Relaxed structures: TaTeF2

In TaTeF2, every Ta atom was replaced by V or Nb. Each began in the structure of TaTeF2, and the atoms and the lattice relaxed within its symmetry.

TaTeF2 (P4/mmm), relaxed in r2SCAN+rVV10 (VASP):
{"group": "P4/mmm", "cell": {"a": 4.06, "c": 5.343}, "sites": [["F", "2e", 0, 0.5, 0.5], ["Ta", "1d", 0.5, 0.5, 0.5], ["Te", "1c", 0.5, 0.5, 0]]}

TaTeF2 (P4/mmm), relaxed in WC (SIESTA):
{"group": "P4/mmm", "cell": {"a": 4.035, "c": 5.347}, "sites": [["F", "2e", 0, 0.5, 0.5], ["Ta", "1d", 0.5, 0.5, 0.5], ["Te", "1c", 0.5, 0.5, 0]]}

VTeF2 (P4/mmm), spin-polarized, not the ground state, unstable to distortion according to a learned potential, relaxed in r2SCAN+rVV10 (VASP) (doubtful):
{"group": "P4/mmm", "cell": {"a": 3.802, "c": 5.643}, "sites": [["F", "2e", 0, 0.5, 0.5], ["Te", "1c", 0.5, 0.5, 0], ["V", "1d", 0.5, 0.5, 0.5]]}

VTeF2 (P4/mmm), spin-polarized, not the ground state, unstable to distortion according to a learned potential, relaxed in WC (SIESTA):
{"group": "P4/mmm", "cell": {"a": 3.781, "c": 5.397}, "sites": [["F", "2e", 0, 0.5, 0.5], ["Te", "1c", 0.5, 0.5, 0], ["V", "1d", 0.5, 0.5, 0.5]]}

NbTeF2 (P4/mmm), relaxed in r2SCAN+rVV10 (VASP) (doubtful: the pseudopotential, basis or grid may have caused an error):
{"group": "P4/mmm", "cell": {"a": 4.104, "c": 5.395}, "sites": [["F", "2e", 0, 0.5, 0.5], ["Nb", "1d", 0.5, 0.5, 0.5], ["Te", "1c", 0.5, 0.5, 0]]}

NbTeF2 (P4/mmm), relaxed in WC (SIESTA):
{"group": "P4/mmm", "cell": {"a": 4.049, "c": 5.398}, "sites": [["F", "2e", 0, 0.5, 0.5], ["Nb", "1d", 0.5, 0.5, 0.5], ["Te", "1c", 0.5, 0.5, 0]]}

VTeF2 (P4/mmm), held on the lattice of TaTeF2, spin-polarized, relaxed in PBEsol (VASP):
{"group": "P4/mmm", "cell": {"a": 4.049, "c": 5.34}, "sites": [["F", "2e", 0, 0.5, 0.5], ["Te", "1c", 0.5, 0.5, 0], ["V", "1d", 0.5, 0.5, 0.5]]}

VTeF2 (P4/mmm), held on the lattice of TaTeF2, spin-polarized, relaxed in r2SCAN+rVV10 (VASP):
{"group": "P4/mmm", "cell": {"a": 4.06, "c": 5.343}, "sites": [["F", "2e", 0, 0.5, 0.5], ["Te", "1c", 0.5, 0.5, 0], ["V", "1d", 0.5, 0.5, 0.5]]}

VTeF2 (P4/mmm), held on the lattice of TaTeF2, spin-polarized, relaxed in WC (SIESTA):
{"group": "P4/mmm", "cell": {"a": 4.035, "c": 5.348}, "sites": [["F", "2e", 0, 0.5, 0.5], ["Te", "1c", 0.5, 0.5, 0], ["V", "1d", 0.5, 0.5, 0.5]]}
